Relaxed structures from a DFT study of the aqueous oxidation of the Si-Ge bond of SiH3-GeH3 (a cluster model of SiGe) by HO2⁻; 3 further explicit waters, multistep oxidation

They can include metastable forms and fragments. Learned potentials proposed many of the starting structures.

The reactants' complex (1 Ge, 13 H, 5 O and 1 Si atoms, charge -1, singlet), relaxed in B3LYP-D4 in a continuum of water:
20
pbc="F F F"
Si -0.078 0.532 2.631
Ge -0.313 -1.713 1.85
O 0.317 -1.097 -2.022
O 0.148 0.208 -1.386
O 2.426 0.655 -0.147
O 0.327 1.897 -3.398
O -2.402 0.341 -0.771
H -0.322 1.514 1.548
H -1.058 0.779 3.722
H 1.288 0.743 3.176
H 0.746 -2.061 0.784
H -1.709 -1.947 1.238
H -0.139 -2.701 3.023
H 0.407 -1.695 -1.26
H 1.556 0.489 -0.631
H 3.036 0.961 -0.833
H 0.24 1.238 -2.639
H -0.526 1.862 -3.854
H -1.418 0.278 -0.99
H -2.527 -0.283 -0.042

An intermediate (1 Ge, 13 H, 5 O and 1 Si atoms, charge -1, singlet), relaxed in B3LYP-D4 in a continuum of water:
20
pbc="F F F"
Si 0.475 1.46 0.521
Ge -0.813 3.328 1.717
O 1.359 0.187 -0.503
O 2.047 -0.804 0.311
O 0.051 -2.553 0.951
O -0.953 -3.136 -1.521
O 0.281 -0.994 -2.636
H -0.369 0.435 1.201
H 0.094 2.03 -0.808
H 1.728 1.863 1.221
H -0.345 4.812 1.469
H -0.822 3.291 3.292
H -2.355 3.464 1.425
H 1.323 -1.449 0.538
H -0.594 -1.989 1.407
H -0.382 -2.789 0.091
H -0.538 -2.368 -1.994
H -1.909 -3.003 -1.609
H 1.013 -1.234 -3.223
H 0.708 -0.549 -1.849
